Relaxed surfaces of AcVO4 (Pnma)

Miller indices refer to the conventional cell with roughly a = 8.8 Å, b = 5.7 Å, c = 7.2 Å. A slab's termination, or an adsorbate's site, needn't be the most stable one. Unless it was free, the lattice is the bulk crystal's, which may come from another functional.

A (210) slab (16 Ac, 64 O and 16 V atoms), relaxed in r2SCAN+rVV10 with the first 40 atoms held:
96
Lattice="7.0849 0 0 0 13.9896 0 0 0 29.5049" pbc="T T F"
O 1.249 2.909 12.514
O 2.293 9.904 12.514
O 3.408 1.198 12.591
V 4.859 4.669 12.557
O 0.134 8.193 12.591
V 5.768 11.663 12.557
Ac 5.963 1.247 12.652
Ac 4.664 8.241 12.652
Ac 1.122 5.375 13.442
Ac 2.421 12.37 13.442
V 2.226 1.953 13.537
O 3.677 5.423 13.503
V 1.317 8.948 13.537
O 6.951 12.418 13.503
O 5.836 3.713 13.581
O 4.791 10.708 13.581
O 1.249 0.744 14.242
O 2.293 7.739 14.242
O 6.335 6.396 14.721
O 4.292 13.391 14.721
O 2.793 2.949 14.784
O 0.75 9.943 14.784
O 5.836 1.606 15.263
O 4.791 8.601 15.263
O 2.293 5.632 15.924
O 1.249 12.627 15.924
V 4.859 0.397 15.968
O 0.134 3.922 16.002
V 5.768 7.392 15.968
O 3.408 10.916 16.002
Ac 4.664 3.97 16.063
Ac 5.963 10.965 16.063
Ac 1.122 1.104 16.853
O 3.677 1.152 16.913
V 1.317 4.676 16.947
Ac 2.421 8.098 16.853
O 6.951 8.147 16.913
V 2.226 11.671 16.947
O 4.791 6.436 16.991
O 5.836 13.431 16.991
O 5.647 0.576 7.799
O 4.98 7.571 7.799
O 4.578 3.117 8.536
O 6.049 10.112 8.536
V 5.755 1.913 8.821
V 4.872 8.907 8.821
O 0.198 2.703 9.032
O 3.345 9.698 9.032
O 2.662 0.134 9.163
O 3.279 5.498 9.214
O 0.881 7.129 9.163
O 0.264 12.493 9.214
Ac 5.722 5.695 9.274
Ac 4.905 12.69 9.274
Ac 2.485 2.599 10.029
Ac 1.057 9.594 10.029
V 2.045 6.255 10.086
V 1.498 13.249 10.086
O 5.236 1.12 10.283
O 5.391 8.115 10.283
O 1.183 4.975 10.827
O 2.359 11.97 10.827
O 0.91 0.32 11.286
O 4.308 3.675 11.325
O 2.633 7.315 11.286
O 6.319 10.669 11.325
O 5.804 5.903 11.834
O 4.823 12.898 11.834
O 2.262 3.442 17.67
O 1.281 10.437 17.67
O 6.175 2.03 18.219
O 0.766 5.67 18.18
O 4.452 9.025 18.219
O 2.777 12.665 18.18
O 4.726 4.37 18.678
O 5.902 11.365 18.678
O 1.849 1.23 19.222
O 1.694 8.225 19.222
V 5.587 3.09 19.419
V 5.04 10.085 19.419
Ac 6.028 6.746 19.475
Ac 4.599 13.74 19.475
Ac 2.179 3.649 20.231
Ac 1.363 10.644 20.231
O 4.423 2.216 20.342
O 6.821 3.847 20.291
O 6.204 9.211 20.342
O 3.806 10.842 20.291
O 3.74 6.642 20.473
O 6.887 13.637 20.473
V 1.33 0.437 20.684
V 2.213 7.432 20.684
O 1.035 6.228 20.969
O 2.507 13.223 20.969
O 1.438 1.774 21.706
O 2.104 8.769 21.706

A (211) slab (16 Ac, 64 O and 16 V atoms), relaxed in r2SCAN+rVV10 with the first 40 atoms held:
96
Lattice="8.9484 0 0 -2.2705 12.2928 0 0 0 28.7971" pbc="T T F"
Ac 0.053 6.088 12.168
V 1.877 9.163 12.338
O -1.804 10.768 12.327
O 0.194 1.258 12.393
O -1.428 8.055 12.509
V 8.207 2.626 12.732
Ac 4.421 11.676 12.731
O 4.632 4.173 12.78
O 6.587 2.129 12.944
V 3.012 3.676 12.992
Ac 4.528 6.919 12.993
O 1.428 10.54 13.215
O 2.076 5.044 13.331
O 1.804 7.827 13.397
V 7.071 9.432 13.386
Ac 2.217 0.214 13.556
O 5.452 9.224 13.884
O 6.551 5.765 14.046
O -0.293 3.515 14.101
O 2.94 2.628 14.337
O 4.94 0.626 14.46
O 5.902 12.033 14.696
O -0.941 9.782 14.751
O 0.158 6.324 14.913
Ac 5.663 3.041 15.241
V 7.487 6.116 15.411
O 3.805 7.721 15.4
O 3.533 10.504 15.466
O 4.181 5.008 15.582
Ac 1.082 8.628 15.805
V 2.597 11.871 15.805
O 1.293 1.126 15.853
O 0.978 11.375 16.017
V 8.622 0.629 16.065
Ac 1.189 3.872 16.066
O 7.038 7.493 16.288
O 7.686 1.997 16.404
O 7.414 4.779 16.47
V 3.732 6.385 16.459
Ac 5.556 9.46 16.629
O 4.333 11.363 8.022
O 2.622 7.023 8.464
O -1.925 12.033 8.719
O 6.505 5.258 8.761
O 3.434 1.512 9.131
O 1.435 10.9 9.147
V 5.352 12.134 9.1
Ac 3.436 9.211 9.271
O 3.779 4.563 9.401
O 5.713 8.164 9.424
O 7.399 1.52 9.544
V 2.63 5.789 9.642
V 6.576 6.632 9.718
Ac 1.08 2.254 9.847
O -0.793 7.202 9.907
V 3.679 0.085 10.019
O 1.163 4.933 9.965
Ac -1.157 9.923 10.035
Ac 5.648 3.425 10.362
O 5.256 11.01 10.427
O -0.059 12.252 10.934
O 0.963 8.891 10.958
O 4.998 0.306 11.089
O 3.011 6.688 11.065
O 6.161 5.912 11.242
O 8.217 3.656 11.362
O 2.553 2.694 11.692
O 3.524 9.376 11.843
O 2.086 6.172 16.954
O 5.327 0.561 17.105
O 6.341 11.892 17.435
O -0.552 9.636 17.555
O 2.882 2.949 17.708
O 2.598 8.86 17.732
O 4.647 6.657 17.839
O 5.668 3.295 17.863
O 0.354 4.538 18.37
Ac -0.038 12.122 18.435
V 4.201 3.169 18.778
Ac 6.767 5.625 18.762
O 4.447 10.615 18.832
O 6.403 8.346 18.89
Ac 6.8 1 18.95
V -0.966 8.916 19.079
V 2.979 9.758 19.155
O 0.481 1.734 19.253
O -0.104 7.384 19.373
O 1.83 10.985 19.396
Ac 2.174 6.337 19.526
O 4.175 4.648 19.65
O 4.446 1.743 19.666
V 0.258 3.414 19.697
O -0.896 10.29 20.037
O 7.534 3.514 20.078
O 2.988 8.524 20.333
O 1.276 4.185 20.775

A (110) slab (12 Ac, 48 O and 12 V atoms), relaxed in r2SCAN+rVV10 with the first 26 atoms held:
72
Lattice="7.0849 0 0 0 10.2992 0 0 0 29.2052" pbc="T T F"
V 2.226 4.829 12.04
V 5.768 0.466 12.533
O 2.793 6.181 12.886
Ac 2.421 1.426 13.134
O 1.249 3.921 13.106
O 2.293 9.091 13.074
O 6.951 1.492 13.175
O 0.134 7.502 13.714
O 5.836 5.073 13.783
Ac 4.664 7.568 13.755
O 4.791 10.203 13.815
O 4.292 2.813 14.002
V 1.317 8.528 14.356
V 4.859 4.166 14.849
O 0.75 9.88 15.203
O 1.249 2.491 15.391
O 2.293 7.62 15.422
Ac 1.122 5.125 15.45
O 3.677 5.191 15.491
O 3.408 0.902 16.03
Ac 5.963 0.968 16.071
O 5.836 3.603 16.131
O 4.791 8.772 16.099
O 6.335 6.512 16.319
V 2.226 1.928 16.672
V 5.768 7.865 17.165
O 5.835 2.102 7.524
O 0.662 4.276 7.509
V 6.549 3.387 8.323
O 0.57 0.058 8.504
O 3.072 1.778 8.688
Ac 2.729 4.191 8.82
O 2.997 9.418 9.008
Ac 5.331 0.224 9.117
O 5.278 4.289 9.119
V 2.029 0.502 9.22
O 5.897 8.037 9.316
O 3.34 6.531 9.573
O 0.305 2.761 9.71
V 4.741 7.257 10.298
O 1.18 5.346 10.796
Ac 1.484 8.079 10.845
O 1.818 0.482 10.926
O 3.367 3.774 11.331
O 4.012 8.415 11.319
O 4.856 1.389 11.386
O 5.536 6.278 11.444
Ac 6.005 3.823 11.568
O 6.517 9.514 11.69
O 2.975 3.179 17.515
Ac 2.462 8.871 17.637
O 1.314 1.005 17.819
O 1.994 6.415 17.762
O 0.469 4.278 17.886
O 6.91 8.92 17.875
O 5.36 1.912 18.279
Ac 5.026 4.615 18.36
O 4.723 7.347 18.409
V 1.199 5.436 18.908
O 3.847 9.932 19.496
O 6.883 6.163 19.632
O 2.354 4.657 19.889
V 5.571 1.892 19.985
Ac 1.788 2.17 20.089
O 1.735 8.405 20.087
O 6.54 3.275 20.198
Ac 6.271 8.503 20.386
O 6.615 0.616 20.517
O 4.112 2.336 20.702
V 3.006 9.306 20.882
O 2.292 0.293 21.681
O 4.205 8.417 21.696
